Relaxed point defects in Ga4SnSb2Te (I-42m)

Each is one defect in a periodic cell, named by the atoms that it adds and removes. Nearby atoms may have rearranged, and its site needn't be the most stable one. Unless it was free, the lattice is the bulk crystal's, which may come from another functional.

One interstitial Na atom (Ga64NaSb32Sn16Te16, charge +1), relaxed in r2SCAN+rVV10:
129
Lattice="12.2619 12.2619 0 -12.2619 12.2619 0 0 12.2619 12.3203" pbc="T T T"
Sn -0.003 0.016 0
Sn 6.072 6.136 0.004
Te -3.064 9.183 0.001
Te 3.06 9.184 0.007
Te 9.201 9.217 0.003
Sn -6.126 12.263 0.001
Te -9.205 15.312 0.001
Te -3.064 15.283 0.003
Te 3.077 15.315 0.003
Te 9.199 15.317 0.001
Ga -1.477 10.784 1.548
Ga 4.641 10.802 1.539
Ga 1.49 13.723 1.546
Ga -1.477 4.656 1.551
Ga -4.652 7.606 1.561
Ga 1.468 7.604 1.561
Ga -7.605 10.787 1.559
Ga -10.787 13.733 1.569
Ga -4.665 13.725 1.577
Ga 7.61 13.741 1.56
Ga -7.628 16.893 1.575
Ga -1.374 16.874 1.643
Ga 4.664 16.919 1.551
Ga 1.5 19.889 1.58
Ga -1.463 23.059 1.568
Ga -4.751 19.92 1.65
Sb -0.006 3.069 3.075
Sb -3.06 6.135 3.077
Sb 3.058 6.133 3.084
Sb -6.131 9.199 3.076
Sb -0.006 9.2 3.074
Sb 6.075 9.242 3.134
Sb -9.189 12.265 3.082
Sb -3.059 12.257 3.08
Sb 3.07 12.266 3.086
Sb 9.202 12.272 3.079
Sb -6.139 15.321 3.091
Sb 0.046 15.289 3.128
Sb 6.131 15.331 3.076
Sb -3.061 18.396 3.133
Sb 3.083 18.397 3.082
Sb 0.005 21.468 3.087
Ga -1.584 7.717 4.599
Ga -4.547 10.674 4.595
Ga 1.583 10.67 4.593
Ga -7.72 13.842 4.618
Ga -1.601 13.839 4.62
Ga 4.551 13.855 4.605
Ga -10.676 16.795 4.598
Ga -4.557 16.786 4.62
Ga 1.606 16.827 4.615
Ga 7.72 16.807 4.589
Ga -7.734 19.957 4.628
Ga -1.565 19.999 4.631
Ga 4.552 19.987 4.609
Ga -4.526 22.949 4.612
Ga 1.597 22.94 4.604
Ga -1.578 26.11 4.606
Sn -3.061 9.206 6.145
Sn 9.195 15.335 6.144
Sn 3.067 9.211 6.157
Te 0.001 12.254 6.159
Sn -9.196 15.336 6.16
Sn -3.061 15.336 6.174
Sn 3.066 15.336 6.156
Te -6.128 18.382 6.175
Te 0.003 18.381 6.177
Te 6.135 18.38 6.156
Sn -3.065 21.469 6.172
Sn 3.068 21.465 6.16
Te -6.128 24.512 6.163
Te 0.001 24.511 6.162
Te 6.134 24.508 6.165
Te 0.002 30.643 6.154
Ga -1.602 10.686 7.705
Ga -4.547 13.851 7.714
Ga 1.588 13.858 7.714
Ga -7.718 16.794 7.725
Ga -1.588 16.803 7.734
Ga 4.524 16.821 7.705
Ga -10.652 19.961 7.693
Ga -4.537 19.982 7.723
Ga 1.592 19.989 7.718
Ga 7.709 20 7.694
Ga -7.717 22.931 7.727
Ga -1.581 22.932 7.727
Ga 4.539 22.933 7.722
Ga -4.523 26.1 7.698
Ga 1.596 26.107 7.709
Ga -1.573 29.045 7.703
Sb 0.06 9.246 9.186
Sb -3.068 12.271 9.238
Sb 3.063 12.268 9.238
Sb -6.124 15.329 9.245
Sb 0.006 15.328 9.244
Sb 6.086 15.284 9.191
Sb -9.189 18.398 9.24
Sb -3.066 18.395 9.247
Sb 3.056 18.394 9.243
Sb 9.196 18.395 9.192
Sb -6.124 21.462 9.242
Sb 0.005 21.459 9.247
Sb 6.136 21.463 9.239
Sb -3.068 24.518 9.242
Sb 3.064 24.525 9.241
Sb 0.011 27.585 9.234
Ga 4.637 19.888 10.744
Ga -1.466 25.99 10.745
Ga -4.754 29.126 10.681
Ga 1.502 29.156 10.75
Ga -1.372 32.187 10.67
Ga -1.479 13.743 10.758
Ga -4.648 16.913 10.769
Ga 1.474 16.915 10.77
Ga -7.598 19.87 10.759
Ga -1.477 19.871 10.76
Ga -4.648 23.041 10.77
Ga 1.482 23.045 10.764
Ga -10.766 23.064 10.784
Ga 7.604 23.056 10.755
Ga -7.62 25.986 10.776
Ga 4.656 25.998 10.753
Sn -6.124 18.402 12.319
Sn -0.004 18.401 12.319
Te -9.185 21.449 12.318
Sn 0 24.526 12.316
Sn 6.136 24.538 12.317
Na -3.061 30.65 12.314
Sn 0.064 30.665 12.317
